Relaxed structures from a DFT study of a C vacancy near the interface of SiO2 on the polar faces of 4H-SiC

They can include metastable forms and reference structures, such as a clean host or a free molecule. Learned potentials proposed many of the starting structures, and made any amorphous part.

A periodic cell (C181H16O126Si240, charge -1, net moment 1 μB), relaxed in HSE06:
563
Lattice="10.6704 11.089 0 -11.524 11.089 0 -0.8096 0.6209 25.9901" pbc="T T T"
C 4.062 4.633 0.512
C 3.634 15.723 0.513
C -7.928 7.625 0.637
C 3.171 7.624 0.635
C 0.973 5.299 0.735
C -4.94 6.862 0.711
C 6.158 6.865 0.708
C -2.82 9.028 0.707
C 8.276 9.034 0.71
C -3.556 12.134 0.732
C 7.541 12.136 0.746
C -6.587 12.723 0.653
C 4.511 12.723 0.66
C 0.546 16.39 0.732
C 1.889 2.381 0.772
C -1.079 3.053 0.805
C -1.91 6.067 0.817
C 0.187 8.287 0.814
C -5.79 9.816 0.787
C 5.309 9.819 0.791
C -8.777 10.562 0.769
C 2.322 10.559 0.771
C -0.667 11.199 0.773
C 10.427 11.204 0.781
C 1.464 13.469 0.771
C -1.504 14.141 0.795
C -4.487 14.98 0.778
C 6.609 14.979 0.791
C -2.335 17.16 0.807
C -0.241 19.381 0.814
Si 2.755 5.851 1.182
Si -7.894 13.986 1.243
Si 3.203 13.987 1.246
Si 2.327 16.941 1.183
Si -6.219 8.086 1.341
Si 4.879 8.087 1.34
Si -4.06 10.325 1.275
Si 7.037 10.328 1.285
Si -5.784 16.219 1.298
Si 5.312 16.218 1.304
Si 0.612 3.579 1.402
Si -2.356 4.32 1.405
Si -0.223 6.583 1.449
Si -3.241 7.32 1.358
Si 1.898 8.817 1.355
Si -1.112 9.497 1.385
Si -7.06 11.043 1.369
Si 4.038 11.043 1.373
Si 1.036 11.749 1.391
Si -10.061 11.752 1.396
Si -4.922 13.265 1.351
Si 6.174 13.265 1.365
Si 0.184 14.668 1.395
Si -2.782 15.412 1.389
Si -0.65 17.676 1.444
Si -3.667 18.413 1.354
Si 1.47 19.909 1.355
Si -1.539 20.591 1.389
Si -1.886 12.451 1.499
Si 9.21 12.455 1.515
C 2.754 5.842 3.129
C 2.327 16.933 3.131
C -3.218 7.317 3.237
C -6.217 8.072 3.22
C 4.881 8.074 3.22
C 1.909 8.804 3.238
C -4.058 10.31 3.187
C 7.039 10.314 3.199
C -7.058 11.036 3.242
C 4.039 11.036 3.248
C -4.922 13.242 3.23
C 6.172 13.24 3.247
C -7.899 13.987 3.163
C 3.197 13.987 3.169
C -5.792 16.204 3.192
C 5.304 16.2 3.202
C -3.644 18.412 3.234
C 1.483 19.896 3.239
C 0.625 3.608 3.275
C -2.357 4.356 3.274
C -0.218 6.569 3.299
C -1.094 9.518 3.262
C -10.049 11.758 3.271
C 1.047 11.755 3.266
C -1.913 12.473 3.326
C 9.181 12.478 3.346
C 0.197 14.698 3.268
C -2.781 15.453 3.253
C -0.643 17.664 3.294
C -1.52 20.613 3.268
Si 2.349 4.125 3.831
Si 4.451 6.343 3.825
Si -4.502 8.571 3.837
Si 6.595 8.573 3.84
Si -6.209 14.479 3.837
Si 1.918 15.215 3.828
Si 4.024 17.431 3.83
Si 0.218 1.895 3.935
Si -0.646 4.841 3.905
Si -3.656 5.593 3.862
Si 1.501 7.07 3.859
Si -1.513 7.802 3.894
Si -7.486 9.308 3.871
Si 3.609 9.307 3.871
Si 0.621 10.024 3.885
Si -2.368 10.749 3.898
Si 8.73 10.751 3.909
Si -5.347 11.517 3.854
Si 5.747 11.518 3.87
Si -8.331 12.27 3.865
Si 2.761 12.267 3.863
Si -0.212 12.984 3.923
Si -3.21 13.726 3.871
Si 7.876 13.721 3.902
Si 4.886 14.476 3.851
Si -1.074 15.936 3.893
Si -4.082 16.686 3.852
Si 1.075 18.164 3.859
Si -1.939 18.895 3.894
Si 0.198 21.117 3.891
C 2.355 4.124 5.737
C 4.454 6.348 5.722
C -4.504 8.562 5.731
C 6.592 8.568 5.735
C -5.343 11.506 5.733
C -3.2 13.73 5.73
C -6.201 14.476 5.724
C 4.888 14.468 5.747
C 1.92 15.215 5.735
C -4.078 16.689 5.738
C 4.03 17.431 5.73
C 0.21 1.896 5.806
C -0.646 4.844 5.78
C -3.651 5.592 5.75
C 1.497 7.072 5.75
C -1.51 7.804 5.772
C -7.482 9.306 5.758
C 3.608 9.305 5.761
C 0.623 10.028 5.775
C -2.37 10.753 5.773
C 8.728 10.755 5.786
C 5.745 11.505 5.758
C -8.328 12.264 5.763
C 2.759 12.261 5.761
C -0.22 12.986 5.791
C 7.875 13.719 5.778
C -1.074 15.945 5.766
C 1.073 18.168 5.751
C -1.935 18.901 5.772
C 0.202 21.123 5.783
Si -4.909 13.236 6.324
Si 0.657 3.625 6.395
Si -2.362 4.358 6.381
Si 2.769 5.842 6.388
Si -0.211 6.576 6.377
Si -3.231 7.326 6.365
Si -6.209 8.068 6.373
Si 4.886 8.067 6.372
Si -9.178 8.805 6.398
Si 1.909 8.796 6.393
Si -1.087 9.53 6.399
Si -4.081 10.277 6.39
Si 7.018 10.277 6.4
Si -7.043 11.033 6.395
Si 4.038 11.026 6.394
Si -10.026 11.761 6.418
Si 1.055 11.756 6.405
Si -1.942 12.486 6.375
Si 9.161 12.483 6.395
Si 6.162 13.225 6.382
Si -7.888 13.98 6.399
Si 3.187 13.981 6.389
Si 0.214 14.718 6.379
Si -2.791 15.452 6.361
Si -5.794 16.203 6.352
Si 5.305 16.199 6.364
Si 2.339 16.934 6.386
Si -0.637 17.672 6.373
Si -3.657 18.418 6.362
Si -1.506 20.623 6.406
C -4.871 13.239 8.149
C -0.208 6.579 8.249
C -3.235 7.329 8.237
C -1.944 12.478 8.242
C -2.787 15.456 8.233
C -5.801 16.211 8.225
C 5.301 16.196 8.243
C -0.634 17.679 8.246
C -3.661 18.427 8.233
C 0.671 3.621 8.272
C -2.357 4.352 8.256
C 2.765 5.842 8.282
C -6.208 8.061 8.266
C 4.886 8.068 8.264
C -9.177 8.81 8.288
C 1.906 8.797 8.279
C -1.088 9.533 8.278
C -4.085 10.276 8.272
C 7.016 10.282 8.288
C -7.035 11.027 8.277
C 4.033 11.021 8.287
C -10.022 11.765 8.306
C 1.049 11.758 8.29
C 9.161 12.479 8.264
C 6.157 13.213 8.261
C -7.871 13.974 8.291
C 3.184 13.973 8.284
C 0.214 14.718 8.254
C 2.332 16.931 8.28
C -1.504 20.63 8.287
Si -1.932 6.114 8.826
Si -1.495 14.193 8.838
Si -4.536 14.95 8.802
Si 6.57 14.943 8.836
Si -2.361 17.205 8.819
Si -1.035 3.102 8.857
Si 1.062 5.345 8.918
Si -4.934 6.829 8.889
Si -7.905 7.567 8.919
Si 3.188 7.566 8.919
Si 0.195 8.301 8.901
Si -2.807 9.048 8.9
Si -5.789 9.787 8.926
Si 5.308 9.785 8.922
Si -8.727 10.542 8.927
Si 2.327 10.524 8.915
Si -11.741 11.271 8.917
Si -0.674 11.267 8.903
Si -3.659 12.013 8.894
Si 7.455 12.007 8.919
Si 4.455 12.74 8.94
Si -6.503 12.761 8.935
Si -9.558 13.49 8.948
Si 1.476 13.489 8.921
Si -7.483 15.692 8.931
Si 3.605 15.695 8.916
Si 0.622 16.435 8.908
Si -5.36 17.92 8.885
Si -0.218 19.397 8.905
Si -3.222 20.137 8.904
C -4.623 14.902 10.643
C -1.019 3.088 10.716
C -1.939 6.117 10.672
C -1.507 14.174 10.694
C 6.559 14.929 10.684
C -2.385 17.191 10.662
C 1.049 5.344 10.825
C -4.938 6.817 10.783
C -7.913 7.558 10.822
C 3.182 7.577 10.823
C 0.183 8.296 10.789
C -2.817 9.041 10.791
C -5.798 9.755 10.828
C 5.301 9.788 10.824
C -8.731 10.549 10.819
C 2.308 10.531 10.801
C -11.745 11.277 10.808
C -0.712 11.28 10.79
C -3.754 12.016 10.79
C 7.456 12.011 10.826
C 1.461 13.498 10.823
C -7.505 15.724 10.833
C 3.603 15.692 10.819
C 0.609 16.423 10.813
C -5.367 17.922 10.78
C -0.23 19.385 10.792
C -3.228 20.135 10.795
C 4.446 12.739 10.865
C -9.536 13.492 10.857
Si -2.356 4.347 11.089
Si -2.861 15.406 11.065
Si -5.329 13.173 11.283
Si -5.331 5.083 11.385
Si -0.264 6.559 11.397
Si -3.225 7.296 11.383
Si -9.189 8.804 11.427
Si 1.884 8.804 11.415
Si -1.105 9.543 11.387
Si -4.102 10.287 11.423
Si 7.016 10.278 11.437
Si -10.021 11.773 11.425
Si 1.009 11.767 11.399
Si -2.029 12.518 11.432
Si 6.176 13.249 11.447
Si 0.142 14.702 11.445
Si -5.772 16.172 11.378
Si 2.321 16.924 11.449
Si -0.704 17.639 11.389
Si -3.652 18.383 11.379
Si -1.508 20.633 11.395
Si -1.5 1.423 11.457
Si 0.643 3.616 11.469
Si 2.752 5.849 11.464
Si -6.209 8.046 11.469
Si 4.892 8.06 11.46
Si 4.008 10.999 11.476
Si 3.157 13.986 11.493
Si -7.038 10.981 11.582
Si -7.834 14.014 11.64
C -2.368 4.332 12.811
C -2.831 15.415 12.786
C -5.294 5.071 13.264
C -0.299 6.53 13.298
C -3.212 7.262 13.277
C 1.86 8.801 13.288
C -1.102 9.554 13.256
C -4.103 10.272 13.316
C 7.007 10.277 13.325
C -10.051 11.762 13.283
C 1.019 11.766 13.255
C -4.988 13.241 13.346
C -5.734 16.164 13.264
C -0.738 17.604 13.288
C -3.641 18.351 13.274
C 1.434 19.871 13.301
C -1.519 20.64 13.263
C -1.522 1.447 13.432
C 0.551 3.623 13.419
C 2.763 5.865 13.371
C -6.197 8.039 13.41
C 4.904 8.055 13.401
C 4.002 10.982 13.4
C -1.987 12.535 13.403
C 6.183 13.261 13.377
C 0.105 14.706 13.396
C 2.336 16.935 13.351
C -7.105 10.939 13.487
C 3.135 14.005 13.453
C -7.989 14.042 13.586
Si -0.916 4.788 13.84
Si -3.473 5.43 13.783
Si -1.519 7.811 13.838
Si -3.251 13.944 13.81
Si -1.377 15.858 13.822
Si -3.919 16.513 13.775
Si -1.947 18.891 13.836
Si -2.752 2.876 13.869
Si -6.562 6.284 13.916
Si 4.537 6.295 13.918
Si 1.405 7.079 13.897
Si -4.452 8.522 13.95
Si -10.492 10.038 13.888
Si 0.594 10.045 13.874
Si -2.4 10.771 13.912
Si 8.718 10.769 13.925
Si 0.968 18.144 13.887
Si 0.216 1.869 13.999
Si 6.649 8.52 13.951
Si 3.539 9.215 14.025
Si -5.376 11.519 13.97
Si 5.728 11.515 13.961
Si -8.374 12.236 14.006
Si 2.706 12.235 13.95
Si -0.249 12.956 13.971
Si -6.196 14.495 13.982
Si 4.905 14.495 13.951
Si 1.79 15.274 14.029
Si 2.212 4.212 14.086
Si -7.564 9.189 14.064
C -2.393 4.402 15.126
C -2.848 15.473 15.1
H 1.241 7.171 15.344
H 0.815 18.203 15.337
O -6.336 6.14 15.547
O 4.772 6.172 15.55
O -1.576 7.941 15.469
O -10.453 10.197 15.536
O 0.648 10.213 15.52
O -2.381 10.509 15.546
O -2.001 19.022 15.469
O -4.124 8.555 15.583
O 6.977 8.557 15.584
O 3.312 8.949 15.646
O 8.722 10.504 15.557
O -5.443 11.514 15.595
O 5.625 11.532 15.58
O -8.593 12.092 15.634
O 2.492 12.125 15.581
O -0.042 12.739 15.634
O -5.982 14.739 15.611
O 5.068 14.703 15.584
O 0.407 1.645 15.663
O 1.89 4.544 15.687
O -7.805 8.883 15.675
O 1.543 15.556 15.65
Si -2.63 9.001 16.112
Si -3.051 20.082 16.116
H -2.413 4.444 16.211
Si -10.024 11.613 16.231
Si 1.068 11.637 16.202
H -2.865 15.508 16.186
Si -6.36 16.016 16.519
Si 4.733 15.984 16.51
H -0.716 1.763 17.077
Si 2.364 5.162 17.109
O 2.423 6.775 17.112
Si -8.05 8.213 17.136
Si 3.062 8.265 17.107
Si 5.775 11.845 17.141
H -1.161 12.853 17.065
Si 1.949 16.196 17.088
O 1.986 17.809 17.113
Si -5.32 11.83 17.151
O -4.096 12.857 17.349
O 7.004 12.871 17.328
O 3.429 15.632 17.399
O -7.682 15.661 17.38
O -4.854 5.267 17.645
O -2.37 8.945 17.682
O -6.657 12.545 17.744
O 4.441 12.56 17.737
O -5.297 16.395 17.672
O -2.791 20.026 17.686
O -6.594 8.169 17.825
O 4.519 8.204 17.789
O -9.907 11.47 17.833
O 1.193 11.507 17.806
O -1.095 1.557 17.941
O -5.061 10.399 17.881
O 6.048 10.421 17.874
O -1.519 12.656 17.94
O -9.045 9.07 18.086
O 2.075 9.125 18.059
O 1.056 15.646 18.321
O 1.495 4.621 18.362
Si -2.932 13.249 18.388
Si 8.166 13.252 18.382
O -2.399 3.784 18.512
O -2.839 14.871 18.518
Si 5.556 9.08 18.642
O -2.165 6.485 18.714
Si -5.546 9.061 18.653
O -2.604 17.569 18.721
Si -2.726 7.993 18.929
Si -9.639 10.303 18.948
Si 1.462 10.343 18.927
Si -3.158 19.079 18.936
O -4.336 8.069 19.05
Si -6.995 13.304 19.135
Si 4.11 13.308 19.138
O -4.766 19.173 19.051
Si -5.243 5.04 19.239
O -8.555 13.696 19.271
O 2.547 13.682 19.289
Si -5.679 16.13 19.259
O -6.07 14.575 19.409
O 5.031 14.579 19.419
Si -2.423 5.078 19.486
Si -2.859 16.162 19.493
Si 1.875 3.716 19.661
H -6.291 5.94 19.71
O 0.058 10.031 19.653
Si 1.44 14.788 19.652
O -0.375 21.1 19.672
O -3.345 12.55 19.788
O 7.742 12.553 19.78
H -6.73 17.017 19.751
O -6.251 9.55 20.008
O 4.836 9.556 19.993
O -3.901 5.233 20.125
O -4.333 16.316 20.143
O 0.516 3.016 20.196
O -8.602 10.651 20.166
O 2.494 10.685 20.152
O 0.086 14.091 20.2
O -2.062 8.606 20.253
O -6.588 12.253 20.284
O 4.534 12.253 20.275
O -2.498 19.684 20.265
O -1.336 4.853 20.653
Si -7.055 10.766 20.675
Si 4.042 10.775 20.666
O -1.761 15.939 20.651
Si -1.013 9.692 20.811
Si -1.453 20.773 20.825
O 2.436 4.642 20.898
O 1.994 15.744 20.869
Si -0.529 3.603 21.296
O -1.85 10.979 21.322
O 9.231 10.975 21.318
Si -2.852 12.254 21.287
Si 8.237 12.256 21.28
Si -0.955 14.691 21.297
O -1.565 2.461 21.74
O -1.991 13.552 21.749
O 1.056 6.692 21.767
O 0.632 17.791 21.763
O -0.242 9.006 22.061
O -0.683 20.098 22.081
Si 1.65 5.24 22.187
O -6.589 10.69 22.226
O 4.503 10.695 22.219
O -4.179 12.025 22.207
O 6.911 12.031 22.202
Si 1.225 16.336 22.173
O 0.399 4.222 22.493
O -0.022 15.315 22.487
Si 0.197 7.634 22.763
Si -0.23 18.722 22.766
Si -5.476 11.53 23.068
Si 5.617 11.531 23.063
O -1.121 6.791 23.226
O -1.544 17.872 23.219
O 2.525 5.495 23.523
O 2.109 16.581 23.506
O -6.296 12.662 23.847
O 4.8 12.661 23.849
O 1.149 7.927 24.044
O 0.723 19.009 24.048
O -2.262 4.462 24.13
O -2.686 15.55 24.124
O -7.408 14.79 24.236
O 3.692 14.79 24.242
O -1.334 2.037 24.341
O -6.024 5.996 24.323
O -7.163 8.186 24.286
O -4.422 8.247 24.299
O 3.935 8.188 24.282
O -8.72 10.117 24.349
O -4.931 10.65 24.295
O 6.163 10.649 24.288
O 0.005 11.245 24.349
O -1.753 13.121 24.337
O -6.452 17.086 24.322
O -4.847 19.339 24.301
O 2.386 10.119 24.351
O -2.385 10.38 24.353
O -11.098 11.252 24.352
O -8.894 12.67 24.379
O 2.204 12.672 24.385
O -2.815 21.475 24.357
Si -1.502 5.877 24.495
Si -1.926 16.964 24.491
Si -7.846 16.263 24.62
Si 3.251 16.264 24.616
Si -5.78 7.516 24.837
Si 5.317 7.518 24.834
Si -8.658 8.564 24.78
Si 2.441 8.565 24.778
Si -3.781 9.675 24.846
Si 7.313 9.679 24.847
Si -7.444 13.295 24.762
Si 3.655 13.295 24.768
Si -9.598 11.324 24.92
Si 1.503 11.323 24.921
Si -1.459 11.627 24.904
Si 9.634 11.633 24.91
Si -2.295 3.124 25.075
Si -2.717 14.21 25.065
O -0.095 5.668 25.313
O -4.066 13.23 25.347
O -0.519 16.756 25.311
O -2.54 6.763 25.375
O 7.027 13.233 25.361
O -2.96 17.86 25.366
H 0.994 3.01 25.669
H -0.641 8.859 25.711
H -6.631 10.446 25.685
H 4.471 10.453 25.689
H 0.574 14.098 25.668
H -5.268 15.591 25.674
H 5.831 15.587 25.688
H -1.071 19.959 25.71
